Relaxed crystal structures

Cd2UO5 (C2/c), relaxed in r2SCAN:
{"group": "C2/c", "cell": {"a": 11.642, "b": 5.368, "c": 8.045, "beta": 111.25}, "sites": [["Cd", "8f", 0.1503, 0.4813, 0.2776], ["U", "4a", 0, 0, 0], ["O", "4e", 0, 0.1943, 0.25], ["O", "8f", 0.0906, 0.2954, 0.9681], ["O", "8f", 0.1656, 0.1723, 0.6377]]}

Pb2CrO5 (C2/m), relaxed in r2SCAN:
{"group": "C2/m", "cell": {"a": 13.994, "b": 5.705, "c": 7.16, "beta": 114.59}, "sites": [["Pb", "4i", 0.0197, 0, 0.2656], ["Pb", "4i", 0.3576, 0, 0.8897], ["Cr", "4i", 0.3298, 0, 0.3394], ["O", "4g", 0, 0.2478, 0], ["O", "4i", 0.2044, 0, 0.2944], ["O", "4i", 0.403, 0, 0.5897], ["O", "8j", 0.1458, 0.2681, 0.7692]]}

Ca2UO5 (C2/c), relaxed in r2SCAN:
{"group": "C2/c", "cell": {"a": 11.875, "b": 5.658, "c": 7.938, "beta": 113.94}, "sites": [["Ca", "8f", 0.1371, 0.5009, 0.2529], ["U", "4a", 0, 0, 0], ["O", "4e", 0, 0.1866, 0.25], ["O", "8f", 0.0719, 0.31, 0.9589], ["O", "8f", 0.1677, 0.1391, 0.644]]}
